Relaxed structures from a DFT study of interstitial Fe at the perfect screw dislocation in Si (Fd-3m)

They can include metastable forms and reference structures, such as a clean host or a free molecule. Learned potentials proposed many of the starting structures, and made any amorphous part.

The defect in the dipole's cell (FeSi576, charge -1, net moment 3 μB), relaxed in r2SCAN:
577
Lattice="20.3435 -18.8596 1.9249 19.8426 18.8596 -1.9245 0 0 15.3992" pbc="T T T"
Si 28.886 9.818 -0.955
Si 13.284 8.967 -0.693
Si 26.653 9.074 -0.729
Si 13.279 6.611 -0.627
Si 15.505 9.771 -0.554
Si 24.412 13.011 -0.574
Si 17.763 5.875 -0.461
Si 24.433 5.927 -0.526
Si 19.974 9.039 -0.493
Si 22.195 9.845 -0.534
Si 15.506 12.128 -0.524
Si 22.189 12.203 -0.485
Si 19.981 6.682 -0.448
Si 17.724 12.932 -0.447
Si 17.791 3.522 -0.319
Si 17.705 15.286 -0.317
Si 19.915 16.104 -0.294
Si 13.571 -0.452 0.05
Si 15.735 0.364 -0.027
Si 39.061 0.384 0.005
Si 19.851 18.456 -0.048
Si 5.596 0.445 0.08
Si 24.648 -3.508 0.397
Si 13.504 -2.811 0.361
Si 28.785 0.46 0.432
Si 5.484 2.789 0.358
Si 34.542 3.466 0.388
Si 26.868 -2.699 0.543
Si 11.319 -3.7 0.644
Si 32.314 2.761 0.593
Si 7.716 3.51 0.608
Si 11.304 -6.019 0.719
Si 7.71 5.885 0.702
Si 29.146 -6.663 0.838
Si 29.995 6.667 0.86
Si 30.012 9.027 0.922
Si 9.052 -6.683 1.044
Si 9.925 6.655 1.049
Si 9.926 9.019 0.968
Si 31.361 -5.883 1.175
Si 27.745 5.99 1.183
Si 12.161 9.767 1.185
Si 25.543 9.853 1.242
Si 31.36 -3.501 1.269
Si 27.691 3.665 1.282
Si 14.41 5.844 1.344
Si 25.543 12.216 1.301
Si 6.763 -2.662 1.377
Si 12.205 2.678 1.351
Si 16.632 6.644 1.439
Si 23.319 6.708 1.41
Si 16.627 9 1.387
Si 23.316 9.065 1.375
Si 18.848 9.805 1.431
Si 14.382 12.915 1.386
Si 4.545 -3.485 1.499
Si 33.595 -2.787 1.518
Si 14.426 3.486 1.493
Si 21.101 5.902 1.485
Si 18.841 12.16 1.472
Si 21.058 12.968 1.463
Si 10.286 -0.548 1.603
Si 18.914 2.734 1.64
Si 25.521 2.79 1.56
Si 21.124 3.546 1.619
Si 21.031 15.322 1.602
Si 33.511 -0.436 1.821
Si 23.333 -0.386 1.927
Si 2.197 0.417 1.905
Si 12.405 0.355 1.884
Si 18.989 0.384 1.906
Si 25.497 0.43 1.862
Si 35.731 0.361 1.918
Si 16.782 -0.432 1.956
Si 6.675 -0.337 2.027
Si 19.158 -16.123 2.18
Si 21.367 -15.306 2.201
Si 21.28 -3.542 2.211
Si 16.832 -2.785 2.187
Si 21.345 -12.95 2.333
Si 19.087 -6.701 2.34
Si 21.305 -5.896 2.35
Si 14.619 -3.59 2.291
Si 23.49 -2.728 2.258
Si 35.667 2.702 2.268
Si 4.359 3.577 2.284
Si 16.875 -12.22 2.374
Si 23.563 -12.147 2.408
Si 16.872 -9.861 2.425
Si 23.564 -9.789 2.44
Si 19.094 -9.057 2.382
Si 14.629 -5.945 2.421
Si 14.651 -13.027 2.467
Si 25.791 -6.627 2.514
Si 10.154 -2.772 2.512
Si 12.407 -9.094 2.624
Si 25.785 -8.982 2.577
Si 12.413 -6.744 2.631
Si 28.041 -3.489 2.584
Si 31.129 3.548 2.59
Si 28.028 -5.858 2.703
Si 8.813 2.869 2.654
Si 31.131 5.891 2.729
Si 28.775 0.534 2.902
Si 8.71 0.563 2.93
Si 28.888 9.83 2.904
Si 7.933 -5.864 3.035
Si 11.058 5.85 3.041
Si 32.509 -6.74 3.098
Si 28.894 2.86 3.096
Si 26.657 9.076 3.148
Si 7.946 -3.496 3.154
Si 30.251 -2.763 3.22
Si 11.061 3.484 3.183
Si 13.284 6.634 3.227
Si 26.65 6.72 3.162
Si 13.279 8.996 3.159
Si 24.43 5.932 3.336
Si 15.505 9.779 3.294
Si 22.192 9.838 3.314
Si 15.5 12.136 3.322
Si 24.409 13 3.265
Si 34.716 -3.588 3.436
Si 17.756 5.866 3.386
Si 19.975 6.675 3.398
Si 19.971 9.031 3.354
Si 22.188 12.195 3.362
Si 17.72 12.938 3.403
Si 36.93 -2.786 3.547
Si 3.397 -2.717 3.481
Si 15.564 2.698 3.475
Si 17.78 3.51 3.527
Si 24.427 3.577 3.477
Si 17.699 15.293 3.535
Si 22.226 2.766 3.575
Si 19.909 16.107 3.56
Si 3.242 -0.377 3.819
Si 36.892 -0.433 3.789
Si 26.74 -0.347 3.757
Si 15.606 0.356 3.831
Si 22.284 0.415 3.837
Si 32.491 0.374 3.849
Si 39.093 0.386 3.837
Si 19.84 18.457 3.83
Si 13.381 -0.459 3.932
Si 20.097 -0.405 3.862
Si 5.406 0.439 3.897
Si 22.493 -16.093 4.1
Si 18.037 -15.343 4.14
Si 17.951 -3.57 4.128
Si 20.162 -2.756 4.106
Si 24.635 -3.493 4.246
Si 13.49 -2.803 4.21
Si 30.387 -0.556 4.174
Si 5.472 2.797 4.208
Si 34.516 3.49 4.247
Si 18.004 -12.987 4.276
Si 24.685 -12.929 4.335
Si 20.224 -12.179 4.267
Si 20.218 -9.822 4.309
Si 15.753 -6.726 4.334
Si 22.436 -6.66 4.3
Si 17.971 -5.924 4.258
Si 13.531 -12.238 4.439
Si 15.753 -9.082 4.366
Si 22.441 -9.018 4.351
Si 24.659 -5.854 4.396
Si 26.854 -2.674 4.369
Si 32.288 2.697 4.392
Si 26.909 -12.149 4.506
Si 13.534 -9.886 4.504
Si 26.911 -9.795 4.518
Si 11.258 -3.526 4.459
Si 7.657 3.685 4.493
Si 11.263 -5.901 4.556
Si 7.669 6.004 4.568
Si 29.149 -6.685 4.69
Si 30.002 6.679 4.712
Si 29.14 -9.043 4.764
Si 9.93 9.024 4.82
Si 30.01 9.035 4.779
Si 9.047 -6.666 4.902
Si 9.922 6.666 4.894
Si 31.403 -6.021 5.013
Si 27.791 5.893 5.04
Si 31.415 -3.701 5.081
Si 27.799 3.518 5.132
Si 12.162 9.769 5.061
Si 25.528 9.875 5.091
Si 6.773 -2.693 5.198
Si 12.214 2.649 5.228
Si 14.408 5.831 5.192
Si 16.628 8.995 5.232
Si 23.31 9.068 5.227
Si 25.529 12.228 5.156
Si 14.385 12.911 5.243
Si 4.552 -3.502 5.337
Si 14.433 3.469 5.347
Si 21.092 5.906 5.336
Si 16.631 6.637 5.287
Si 23.309 6.712 5.263
Si 18.849 9.803 5.278
Si 18.845 12.16 5.317
Si 21.064 12.971 5.31
Si 33.6 -2.807 5.366
Si 25.569 2.787 5.393
Si 21.043 15.328 5.446
Si 8.69 0.533 5.452
Si 18.9 2.735 5.491
Si 21.108 3.551 5.474
Si 6.571 -0.369 5.731
Si 33.662 -0.445 5.679
Si 18.966 0.383 5.735
Si 25.659 0.442 5.685
Si 16.777 -0.434 5.761
Si 23.443 -0.375 5.772
Si 2.202 0.416 5.805
Si 35.831 0.361 5.764
Si 12.302 0.324 5.878
Si 19.169 -16.124 6.026
Si 21.379 -15.313 6.048
Si 16.825 -2.785 6.028
Si 14.614 -3.593 6.136
Si 21.287 -3.532 6.065
Si 23.502 -2.718 6.116
Si 35.674 2.702 6.101
Si 4.36 3.576 6.139
Si 21.351 -12.957 6.181
Si 16.879 -12.211 6.226
Si 19.096 -9.05 6.234
Si 19.091 -6.694 6.193
Si 21.311 -5.888 6.202
Si 14.657 -13.013 6.326
Si 23.57 -12.154 6.258
Si 16.874 -9.854 6.277
Si 23.564 -9.798 6.29
Si 14.629 -5.947 6.262
Si 12.403 -9.085 6.449
Si 25.792 -9.017 6.421
Si 12.406 -6.729 6.434
Si 25.786 -6.655 6.358
Si 28.009 -3.507 6.406
Si 8.82 2.756 6.36
Si 31.122 3.484 6.438
Si 28.011 -5.872 6.545
Si 10.164 -2.881 6.505
Si 31.131 5.854 6.561
Si 30.372 -0.585 6.677
Si 10.267 -0.576 6.781
Si 28.884 9.827 6.754
Si 7.916 -5.86 6.894
Si 30.26 -2.895 6.926
Si 11.041 5.845 6.885
Si 32.509 -6.739 6.994
Si 7.916 -3.495 7.032
Si 11.028 3.477 7.005
Si 26.647 6.729 6.966
Si 13.285 8.961 7.006
Si 26.652 9.078 6.971
Si 28.91 2.763 7.072
Si 13.279 6.607 7.073
Si 15.507 9.764 7.14
Si 24.41 13.014 7.125
Si 17.761 5.875 7.24
Si 24.433 5.93 7.176
Si 19.972 9.039 7.207
Si 22.193 9.847 7.166
Si 15.509 12.119 7.166
Si 22.188 12.205 7.215
Si 17.725 12.929 7.25
Si 34.714 -3.594 7.289
Si 3.416 -2.718 7.322
Si 15.578 2.706 7.336
Si 24.449 3.575 7.312
Si 19.979 6.683 7.253
Si 36.924 -2.788 7.404
Si 22.236 2.767 7.411
Si 17.787 3.522 7.385
Si 17.706 15.284 7.378
Si 19.915 16.104 7.404
Si 32.405 0.319 7.566
Si 22.278 0.414 7.647
Si 3.375 -0.375 7.679
Si 20.075 -0.404 7.692
Si 26.659 -0.373 7.712
Si 36.877 -0.438 7.675
Si 15.735 0.365 7.675
Si 39.065 0.385 7.704
Si 19.853 18.456 7.651
Si 13.571 -0.452 7.751
Si 5.598 0.444 7.78
Si 22.494 -16.09 7.959
Si 18.041 -15.338 7.981
Si 17.943 -3.564 7.975
Si 20.154 -2.754 7.953
Si 28.777 0.54 7.968
Si 18.011 -12.984 8.123
Si 20.229 -12.178 8.113
Si 22.436 -6.664 8.149
Si 17.964 -5.921 8.108
Si 24.643 -3.507 8.096
Si 13.504 -2.81 8.061
Si 5.485 2.788 8.058
Si 34.527 3.47 8.085
Si 24.688 -12.929 8.194
Si 20.221 -9.823 8.156
Si 15.749 -9.081 8.217
Si 22.442 -9.02 8.199
Si 15.744 -6.724 8.185
Si 24.659 -5.865 8.242
Si 26.863 -2.7 8.237
Si 32.308 2.647 8.211
Si 13.522 -12.229 8.29
Si 11.319 -3.698 8.345
Si 7.717 3.509 8.307
Si 26.904 -12.13 8.404
Si 13.521 -9.864 8.351
Si 26.908 -9.781 8.396
Si 11.304 -6.017 8.421
Si 7.709 5.883 8.403
Si 29.145 -6.676 8.536
Si 29.144 -9.039 8.616
Si 30.014 6.672 8.554
Si 30.019 9.032 8.625
Si 9.051 -6.676 8.749
Si 9.924 6.651 8.749
Si 9.925 9.014 8.669
Si 31.367 -5.923 8.872
Si 27.762 6.006 8.875
Si 12.162 9.754 8.888
Si 25.541 9.859 8.939
Si 31.365 -3.557 8.953
Si 27.76 3.686 8.954
Si 14.408 5.845 9.046
Si 25.542 12.222 9
Si 6.763 -2.66 9.077
Si 12.203 2.679 9.052
Si 16.631 6.645 9.139
Si 23.319 6.711 9.11
Si 16.626 9.001 9.087
Si 23.315 9.068 9.075
Si 18.846 9.805 9.131
Si 14.388 12.892 9.078
Si 4.544 -3.483 9.199
Si 33.59 -2.814 9.216
Si 25.571 2.797 9.24
Si 14.423 3.487 9.195
Si 21.101 5.904 9.185
Si 18.839 12.16 9.171
Si 21.056 12.969 9.163
Si 10.285 -0.547 9.303
Si 18.916 2.736 9.343
Si 21.127 3.548 9.323
Si 21.03 15.322 9.302
Si 33.487 -0.468 9.507
Si 23.337 -0.38 9.623
Si 2.199 0.417 9.604
Si 12.405 0.355 9.584
Si 18.988 0.386 9.613
Si 25.503 0.437 9.551
Si 35.711 0.351 9.604
Si 16.782 -0.43 9.659
Si 6.676 -0.336 9.728
Si 19.166 -16.122 9.871
Si 21.374 -15.305 9.897
Si 21.281 -3.539 9.911
Si 16.833 -2.783 9.889
Si 35.681 2.696 9.945
Si 21.346 -12.95 10.032
Si 19.088 -6.7 10.039
Si 14.62 -3.588 9.992
Si 23.492 -2.723 9.958
Si 4.358 3.576 9.984
Si 16.879 -12.22 10.073
Si 23.564 -12.147 10.107
Si 16.873 -9.861 10.124
Si 23.564 -9.79 10.14
Si 19.095 -9.056 10.082
Si 14.631 -5.943 10.122
Si 21.307 -5.893 10.05
Si 14.656 -13.026 10.165
Si 25.789 -6.632 10.212
Si 10.154 -2.77 10.213
Si 12.412 -9.088 10.325
Si 25.784 -8.986 10.277
Si 12.415 -6.74 10.332
Si 28.036 -3.502 10.274
Si 31.172 3.481 10.258
Si 28.025 -5.868 10.399
Si 8.812 2.87 10.355
Si 31.154 5.847 10.403
Si 28.797 0.564 10.471
Si 8.71 0.564 10.631
Si 28.89 9.836 10.6
Si 7.931 -5.858 10.737
Si 11.058 5.85 10.743
Si 32.512 -6.757 10.801
Si 28.926 2.865 10.79
Si 26.658 9.086 10.841
Si 7.945 -3.491 10.855
Si 30.255 -2.801 10.881
Si 11.06 3.484 10.884
Si 13.283 6.635 10.93
Si 26.654 6.733 10.851
Si 13.278 8.997 10.865
Si 24.437 5.936 11.031
Si 15.505 9.778 10.996
Si 22.191 9.84 11.014
Si 15.5 12.133 11.025
Si 24.408 13.001 10.965
Si 34.725 -3.62 11.121
Si 17.756 5.869 11.087
Si 19.975 6.677 11.099
Si 19.97 9.033 11.054
Si 22.187 12.197 11.062
Si 17.719 12.937 11.104
Si 36.93 -2.795 11.241
Si 3.395 -2.717 11.181
Si 15.564 2.699 11.176
Si 17.78 3.513 11.228
Si 24.46 3.581 11.164
Si 17.696 15.293 11.234
Si 22.25 2.769 11.268
Si 19.907 16.107 11.26
Si 26.779 -0.336 11.418
Si 3.242 -0.376 11.52
Si 36.883 -0.442 11.478
Si 32.499 0.341 11.543
Si 15.605 0.357 11.533
Si 22.302 0.419 11.541
Si 39.085 0.381 11.531
Si 19.834 18.457 11.527
Si 13.38 -0.458 11.632
Si 20.11 -0.401 11.565
Si 5.406 0.44 11.598
Si 30.368 -0.585 11.745
Si 22.493 -16.093 11.799
Si 18.046 -15.346 11.827
Si 17.955 -3.568 11.828
Si 20.167 -2.753 11.807
Si 24.645 -3.485 11.942
Si 13.491 -2.802 11.91
Si 5.471 2.798 11.909
Si 34.561 3.484 11.923
Si 18.007 -12.989 11.975
Si 24.685 -12.93 12.035
Si 20.226 -12.179 11.967
Si 20.22 -9.821 12.008
Si 15.755 -6.725 12.034
Si 22.44 -6.657 11.999
Si 17.973 -5.923 11.958
Si 13.539 -12.242 12.136
Si 15.756 -9.082 12.066
Si 22.443 -9.016 12.051
Si 24.663 -5.849 12.095
Si 26.865 -2.664 12.06
Si 32.361 2.678 12.062
Si 26.908 -12.151 12.206
Si 13.538 -9.888 12.203
Si 26.909 -9.796 12.218
Si 11.259 -3.524 12.159
Si 7.655 3.686 12.194
Si 11.265 -5.898 12.256
Si 7.669 6.005 12.269
Si 29.145 -6.687 12.39
Si 30.013 6.666 12.386
Si 29.138 -9.045 12.464
Si 9.929 9.028 12.521
Si 30.016 9.026 12.464
Si 9.048 -6.662 12.601
Si 9.922 6.669 12.595
Si 31.398 -6.027 12.709
Si 27.793 5.916 12.726
Si 31.411 -3.709 12.77
Si 27.823 3.553 12.816
Si 12.158 9.78 12.765
Si 25.529 9.874 12.79
Si 6.771 -2.691 12.898
Si 12.214 2.649 12.928
Si 14.409 5.832 12.893
Si 16.627 8.999 12.936
Si 23.311 9.068 12.925
Si 25.53 12.227 12.855
Si 14.385 12.91 12.948
Si 4.551 -3.501 13.037
Si 33.612 -2.859 13.044
Si 14.433 3.47 13.048
Si 21.096 5.907 13.033
Si 16.631 6.64 12.989
Si 23.312 6.711 12.959
Si 18.849 9.805 12.979
Si 18.844 12.162 13.018
Si 21.064 12.972 13.011
Si 25.594 2.802 13.091
Si 21.041 15.328 13.147
Si 8.69 0.534 13.152
Si 18.907 2.736 13.185
Si 21.118 3.552 13.165
Si 33.668 -0.522 13.349
Si 6.57 -0.368 13.432
Si 18.972 0.385 13.434
Si 25.714 0.457 13.369
Si 16.781 -0.434 13.459
Si 23.484 -0.366 13.469
Si 35.821 0.339 13.455
Si 2.197 0.416 13.504
Si 12.301 0.324 13.578
Si 19.164 -16.128 13.723
Si 21.374 -15.315 13.747
Si 16.827 -2.784 13.728
Si 14.616 -3.593 13.836
Si 21.297 -3.527 13.764
Si 23.515 -2.712 13.815
Si 35.672 2.681 13.797
Si 4.356 3.576 13.84
Si 21.35 -12.959 13.881
Si 16.882 -12.212 13.925
Si 19.098 -9.049 13.934
Si 19.095 -6.692 13.893
Si 21.315 -5.884 13.902
Si 14.662 -13.018 14.024
Si 23.569 -12.155 13.958
Si 16.877 -9.855 13.977
Si 23.564 -9.799 13.989
Si 14.631 -5.947 13.962
Si 12.406 -9.087 14.146
Si 25.791 -9.017 14.121
Si 12.408 -6.73 14.133
Si 25.786 -6.655 14.057
Si 28.008 -3.501 14.101
Si 8.821 2.757 14.06
Si 31.22 3.533 14.062
Si 28.009 -5.867 14.244
Si 10.163 -2.881 14.205
Si 30.299 -0.605 14.215
Si 31.121 5.87 14.26
Si 10.266 -0.576 14.481
Si 7.916 -5.859 14.594
Si 30.262 -2.88 14.613
Si 11.042 5.847 14.585
Si 32.503 -6.723 14.699
Si 7.915 -3.495 14.732
Si 11.029 3.479 14.705
Si 26.647 6.725 14.666
Si 28.819 2.808 14.797
Si 34.713 -3.597 14.993
Si 3.415 -2.718 15.022
Fe 30.64 1.511 15.016
Si 15.581 2.706 15.033
Si 24.447 3.573 15.007
Si 36.923 -2.789 15.106
Si 22.236 2.766 15.105
Si 32.481 0.243 15.234
Si 22.294 0.414 15.34
Si 3.372 -0.375 15.378
Si 20.086 -0.403 15.387
Si 26.672 -0.367 15.424
Si 36.873 -0.44 15.375
Si 22.488 -16.09 15.661
Si 18.036 -15.347 15.683
Si 17.945 -3.564 15.674
Si 20.158 -2.754 15.652
Si 18.007 -12.991 15.824
Si 20.225 -12.182 15.813
Si 22.437 -6.665 15.849
Si 17.965 -5.92 15.807
Si 24.688 -12.928 15.895
Si 20.22 -9.826 15.856
Si 15.75 -9.081 15.916
Si 22.441 -9.021 15.898
Si 15.746 -6.724 15.884
Si 24.66 -5.865 15.942
Si 13.521 -12.233 15.988
Si 13.523 -9.867 16.05
Si 26.904 -12.127 16.104
Si 26.91 -9.776 16.096
Si 29.146 -9.028 16.316
